Relaxed structures: P63/mmc Ti2AlN(0001) on 4H SiC(10-10)

4 cells of Ti2AlN(0001) on 1 of SiC(10-10), with [11-20] along [1-210]; the film is strained by +3.3% and −2.4% in the plane and −0.2% along its normal. The learned potential PET-MAD placed the film on the substrate, for up to three pairs of terminations. DFT then relaxed up to 6 Å on each side of the interface, with the rest of the substrate held and the rest of the film rigid, and the same atoms of each slab alone.

The interface (8 Al, 28 C, 8 N, 28 Si and 16 Ti atoms), relaxed in r2SCAN+rVV10:
88
Lattice="3.074 0 0 0 10.0628 0 0 0 44.8" pbc="T T F"
C 1.536 0.694 7.179
Si 1.536 2.399 7.241
C 3.072 3.258 7.798
Si 3.072 9.985 7.788
C 3.071 8.194 8.025
Si 3.072 5.066 8.094
C 1.536 5.689 8.832
Si 1.535 7.62 8.76
C 3.073 0.627 9.706
Si 0 2.467 9.741
Si 1.536 0.002 10.577
C 1.536 3.169 10.564
Si 1.537 5.047 10.637
C 1.536 8.179 10.613
C 3.073 5.664 11.481
Si 0 7.579 11.475
C 1.537 0.625 12.37
Si 1.537 2.516 12.37
Si 0 0.001 13.258
C 0 3.147 13.258
Si 0 5.033 13.258
C 0 8.178 13.258
C 1.537 5.656 14.145
Si 1.537 7.548 14.145
C 0 0.625 15.033
Si 0 2.516 15.033
Si 1.537 0.001 15.92
C 1.537 3.147 15.92
Si 1.537 5.033 15.92
C 1.537 8.178 15.92
C 0 5.656 16.807
Si 0 7.548 16.807
C 1.537 0.625 17.695
Si 1.537 2.516 17.695
Si 0 0.001 18.582
C 0 3.147 18.582
Si 0 5.033 18.582
C 0 8.178 18.582
C 1.537 5.656 19.47
Si 1.537 7.548 19.47
C 0 0.619 20.384
Si 0.001 2.514 20.381
Si 1.536 5.006 21.216
C 1.537 8.188 21.239
Si 1.537 0.014 21.287
C 1.538 3.128 21.281
C 3.073 5.655 22.07
Si 0 7.536 22.079
C 1.537 0.637 23.098
Si 1.537 2.531 23.126
Si 0 4.969 23.814
C 0 8.19 23.852
Si 0 0.019 24.02
C 0.001 3.133 23.982
C 1.537 5.584 24.647
Si 1.537 7.45 24.578
Ti 1.537 1.038 26.323
Ti 0 3.559 26.257
Ti 0 8.614 26.346
Ti 1.537 6.136 26.658
N 0 1.901 27.447
N 1.537 4.354 27.541
N 1.537 9.481 27.536
N 0 6.955 27.688
Ti 0 0.243 28.671
Ti 1.537 2.698 28.655
Ti 0 5.179 28.742
Ti 1.537 7.823 28.744
Al 1.537 1.003 30.947
Al 0 3.519 30.947
Al 1.537 6.034 30.947
Al 0 8.55 30.947
Ti 0.001 0.184 33.15
Ti 1.538 2.7 33.15
Ti 0.001 5.216 33.15
Ti 1.538 7.731 33.15
N 0.003 1.869 34.305
N 1.54 4.385 34.305
N 0.003 6.9 34.305
N 1.54 9.416 34.305
Ti 1.541 1.037 35.469
Ti 0.004 3.552 35.469
Ti 1.541 6.068 35.469
Ti 0.004 8.584 35.469
Al 0.011 0.231 37.695
Al 1.548 2.747 37.695
Al 0.011 5.263 37.695
Al 1.548 7.778 37.695

The strained slab of P63/mmc Ti2AlN(0001) alone (8 Al, 8 N and 16 Ti atoms), relaxed in r2SCAN+rVV10:
32
Lattice="3.074 0 0 0 10.0628 0 0 0 25.6" pbc="T T F"
Ti 1.544 1.19 7.165
Ti 0.007 3.706 7.165
Ti 1.544 6.221 7.165
Ti 0.007 8.737 7.165
N 0.006 2.024 8.288
N 1.544 4.539 8.288
N 0.006 7.055 8.288
N 1.544 9.571 8.288
Ti 0.006 0.345 9.444
Ti 1.543 2.86 9.444
Ti 0.006 5.376 9.444
Ti 1.543 7.892 9.444
Al 1.543 1.145 11.681
Al 0.006 3.661 11.681
Al 1.543 6.176 11.681
Al 0.006 8.692 11.681
Ti 0.007 0.326 13.884
Ti 1.544 2.842 13.884
Ti 0.007 5.358 13.884
Ti 1.544 7.873 13.884
N 0.009 2.011 15.039
N 1.545 4.527 15.039
N 0.009 7.042 15.039
N 1.545 9.558 15.039
Ti 1.547 1.179 16.203
Ti 0.01 3.694 16.203
Ti 1.547 6.21 16.203
Ti 0.01 8.726 16.203
Al 0.017 0.373 18.429
Al 1.554 2.889 18.429
Al 0.017 5.404 18.429
Al 1.554 7.92 18.429
